Relaxed surfaces of Ga4TiO8 (C2/m)

Miller indices refer to the conventional cell with roughly a = 12.3 Å, b = 3.0 Å, c = 9.5 Å, beta = 124.2°. A slab's termination, or an adsorbate's site, needn't be the most stable one. Unless it was free, the lattice is the bulk crystal's, which may come from another functional.

A (20-1) slab with H added as an adsorbate (16 Ga, 1 H, 32 O and 4 Ti atoms, net moment 0.9 μB), relaxed in r2SCAN with the first 38 atoms held:
53
Lattice="6.0461 0 0 1.5115 7.882 0 0 0 27.1931" pbc="T T F"
O 3.023 3.47 6.052
O 6.046 3.47 6.052
Ga 1.512 3.305 6.923
Ga 4.535 3.305 6.923
O 1.512 1.724 8.055
O 4.535 1.724 8.055
O 1.512 4.7 8.306
O 4.535 4.7 8.306
O 1.512 7.207 8.372
O 4.535 7.207 8.372
Ga 3.023 6.029 8.498
Ga 6.046 6.029 8.498
Ti 3.023 1.174 9.129
Ti 6.046 1.174 9.129
O 3.023 2.916 9.981
O 6.046 2.916 9.981
Ga 1.512 4.047 10.244
Ga 4.535 4.047 10.244
O 1.512 0.56 10.318
O 4.535 0.56 10.318
O 3.023 5.52 10.381
O 6.046 5.52 10.381
Ga 3.023 7.04 11.492
Ga 6.046 7.04 11.492
O 1.512 3.869 12.183
O 4.535 3.869 12.183
O 1.512 6.993 12.51
O 4.535 6.993 12.51
Ga 3.023 3.822 13.201
Ga 6.046 3.822 13.201
O 3.023 5.342 14.312
O 6.046 5.342 14.312
O 3.023 2.42 14.375
O 6.046 2.42 14.375
Ga 1.512 6.815 14.449
Ga 4.535 6.815 14.449
O 1.512 0.064 14.712
O 4.535 0.064 14.712
Ti 1.507 1.801 15.549
Ti 4.537 1.814 15.547
Ga 3.023 4.784 16.171
Ga 6.047 4.787 16.176
O 1.511 3.667 16.368
O 4.536 3.668 16.378
O 1.522 6.163 16.419
O 4.524 6.164 16.417
O 3.001 1.239 16.747
O 6.068 1.236 16.752
Ga 4.622 7.564 17.674
Ga 7.467 7.561 17.679
O 3.023 7.27 18.648
O 6.043 7.333 18.726
H 3.024 7.562 19.564

A (20-1) slab with H added as an adsorbate (16 Ga, 1 H, 32 O and 4 Ti atoms, net moment 1 μB), relaxed in r2SCAN with the first 38 atoms held:
53
Lattice="6.0461 0 0 1.5115 7.882 0 0 0 27.1931" pbc="T T F"
O 3.023 3.47 6.052
O 6.046 3.47 6.052
Ga 1.512 3.305 6.923
Ga 4.535 3.305 6.923
O 1.512 1.724 8.055
O 4.535 1.724 8.055
O 1.512 4.7 8.306
O 4.535 4.7 8.306
O 1.512 7.207 8.372
O 4.535 7.207 8.372
Ga 3.023 6.029 8.498
Ga 6.046 6.029 8.498
Ti 3.023 1.174 9.129
Ti 6.046 1.174 9.129
O 3.023 2.916 9.981
O 6.046 2.916 9.981
Ga 1.512 4.047 10.244
Ga 4.535 4.047 10.244
O 1.512 0.56 10.318
O 4.535 0.56 10.318
O 3.023 5.52 10.381
O 6.046 5.52 10.381
Ga 3.023 7.04 11.492
Ga 6.046 7.04 11.492
O 1.512 3.869 12.183
O 4.535 3.869 12.183
O 1.512 6.993 12.51
O 4.535 6.993 12.51
Ga 3.023 3.822 13.201
Ga 6.046 3.822 13.201
O 3.023 5.342 14.312
O 6.046 5.342 14.312
O 3.023 2.42 14.375
O 6.046 2.42 14.375
Ga 1.512 6.815 14.449
Ga 4.535 6.815 14.449
O 1.512 0.064 14.712
O 4.535 0.064 14.712
Ti 1.416 1.806 15.527
Ti 4.626 1.808 15.527
Ga 3.017 4.808 16.176
Ga 6.053 4.823 16.209
O 1.515 3.634 16.381
O 4.533 3.647 16.381
O 1.512 6.145 16.379
O 4.534 6.155 16.381
O 6.045 1.194 16.743
O 3.022 1.256 16.882
H 3.019 1.925 17.582
Ga 1.512 7.511 17.795
Ga 4.533 7.373 17.868
O 6.065 7.236 18.7
O 3.003 7.254 18.707

A (20-1) slab (16 Ga, 32 O and 4 Ti atoms), relaxed in HSE06+D4 with the first 38 atoms held:
52
Lattice="6.0461 0 0 1.5115 7.882 0 0 0 27.1931" pbc="T T F"
O 3.023 3.47 6.052
O 6.046 3.47 6.052
Ga 1.512 3.305 6.923
Ga 4.535 3.305 6.923
O 1.512 1.724 8.055
O 4.535 1.724 8.055
O 1.512 4.7 8.306
O 4.535 4.7 8.306
O 1.512 7.207 8.372
O 4.535 7.207 8.372
Ga 3.023 6.029 8.498
Ga 6.046 6.029 8.498
Ti 3.023 1.174 9.129
Ti 6.046 1.174 9.129
O 3.023 2.916 9.981
O 6.046 2.916 9.981
Ga 1.512 4.047 10.244
Ga 4.535 4.047 10.244
O 1.512 0.56 10.318
O 4.535 0.56 10.318
O 3.023 5.52 10.381
O 6.046 5.52 10.381
Ga 3.023 7.04 11.492
Ga 6.046 7.04 11.492
O 1.512 3.869 12.183
O 4.535 3.869 12.183
O 1.512 6.993 12.51
O 4.535 6.993 12.51
Ga 3.023 3.822 13.201
Ga 6.046 3.822 13.201
O 3.023 5.342 14.312
O 6.046 5.342 14.312
O 3.023 2.42 14.375
O 6.046 2.42 14.375
Ga 1.512 6.815 14.449
Ga 4.535 6.815 14.449
O 1.512 0.064 14.712
O 4.535 0.064 14.712
Ti 1.511 1.803 15.545
Ti 4.534 1.803 15.545
Ga 3.023 4.819 16.174
Ga 6.046 4.819 16.174
O 1.512 3.644 16.297
O 4.535 3.644 16.297
O 1.511 6.146 16.364
O 4.534 6.146 16.364
O 3.023 1.257 16.601
O 6.046 1.257 16.601
Ga 1.511 7.555 17.727
Ga 4.534 7.555 17.727
O 3.023 7.391 18.588
O 6.046 7.391 18.588

A (20-1) slab with H added as an adsorbate (16 Ga, 1 H, 32 O and 4 Ti atoms, net moment 1 μB), relaxed in HSE06+D4 with the first 38 atoms held:
53
Lattice="6.0461 0 0 1.5115 7.882 0 0 0 27.1931" pbc="T T F"
O 3.023 3.47 6.052
O 6.046 3.47 6.052
Ga 1.512 3.305 6.923
Ga 4.535 3.305 6.923
O 1.512 1.724 8.055
O 4.535 1.724 8.055
O 1.512 4.7 8.306
O 4.535 4.7 8.306
O 1.512 7.207 8.372
O 4.535 7.207 8.372
Ga 3.023 6.029 8.498
Ga 6.046 6.029 8.498
Ti 3.023 1.174 9.129
Ti 6.046 1.174 9.129
O 3.023 2.916 9.981
O 6.046 2.916 9.981
Ga 1.512 4.047 10.244
Ga 4.535 4.047 10.244
O 1.512 0.56 10.318
O 4.535 0.56 10.318
O 3.023 5.52 10.381
O 6.046 5.52 10.381
Ga 3.023 7.04 11.492
Ga 6.046 7.04 11.492
O 1.512 3.869 12.183
O 4.535 3.869 12.183
O 1.512 6.993 12.51
O 4.535 6.993 12.51
Ga 3.023 3.822 13.201
Ga 6.046 3.822 13.201
O 3.023 5.342 14.312
O 6.046 5.342 14.312
O 3.023 2.42 14.375
O 6.046 2.42 14.375
Ga 1.512 6.815 14.449
Ga 4.535 6.815 14.449
O 1.512 0.064 14.712
O 4.535 0.064 14.712
Ti 1.509 1.802 15.516
Ti 4.535 1.823 15.559
Ga 3.025 4.777 16.156
Ga 6.045 4.782 16.158
O 1.51 3.668 16.319
O 4.537 3.687 16.4
O 1.525 6.152 16.408
O 4.519 6.173 16.391
O 6.156 1.249 16.718
O 2.912 1.259 16.718
Ga 4.606 7.583 17.625
Ga 7.484 7.576 17.631
O 3.024 7.267 18.621
O 6.043 7.397 18.652
H 3.027 7.555 19.534
